Relaxed structures from a DFT study of the aqueous cleavage of the Si-Cl bond of Si(OSiH3)3-Cl (a cluster model of SiO2 with leftover Cl) by water; 3 further explicit waters

They can include metastable forms and fragments. Learned potentials proposed many of the starting structures.

The reactants' complex (1 Cl, 17 H, 7 O and 4 Si atoms, singlet), relaxed in B3LYP-D4 in a continuum of water:
29
pbc="F F F"
Si -2.231 -0.366 -1.667
O -1.655 0.087 -0.18
Si -1.517 -0.29 1.383
O -0.717 -1.662 1.62
Si 0.523 -2.711 1.317
O -0.881 0.946 2.19
Si 0.341 1.491 3.163
Cl -3.431 -0.589 2.12
O 0.436 2.437 -0.714
O 0.864 1.512 -3.272
O 1.657 -0.903 -2.236
O 1.585 0.149 0.287
H -2.092 0.797 -2.568
H -3.655 -0.754 -1.54
H -1.437 -1.51 -2.17
H 1.75 -2.268 2.011
H 0.102 -4.026 1.854
H 0.75 -2.823 -0.14
H -0.28 2.106 4.358
H 1.125 2.507 2.429
H 1.206 0.361 3.57
H -0.476 2.202 -0.483
H 0.526 2.179 -1.665
H 0.039 1.414 -3.771
H 1.108 0.593 -2.994
H 0.994 -1.608 -2.287
H 1.653 -0.617 -1.288
H 1.256 1.035 -0.003
H 2.457 0.311 0.675

The products' complex (1 Cl, 17 H, 7 O and 4 Si atoms, singlet), relaxed in B3LYP-D4 in a continuum of water:
29
pbc="F F F"
Si -3.387 2.301 -0.338
O -1.929 1.719 0.168
Si -0.642 0.766 -0.054
O -0.758 -0.526 0.946
Si -1.422 -0.888 2.431
O -0.592 0.264 -1.583
Si -0.379 -0.789 -2.83
Cl 2.066 0.78 2.882
O 3.165 -0.865 0.647
O 3.001 0.914 -1.173
O 0.729 1.587 0.268
O 1.211 -2.417 0.098
H -3.333 3.781 -0.323
H -4.436 1.826 0.593
H -3.67 1.817 -1.71
H -0.566 -1.917 3.058
H -2.786 -1.426 2.216
H -1.491 0.331 3.266
H 1.069 -0.928 -3.11
H -1.071 -0.236 -4.016
H -0.955 -2.106 -2.475
H 3.166 -0.187 -0.135
H 2.849 -0.341 1.458
H 2.416 -1.544 0.439
H 2.795 0.544 -2.046
H 2.155 1.29 -0.837
H 1.158 1.42 1.152
H 0.442 -1.91 0.43
H 1.196 -3.26 0.578
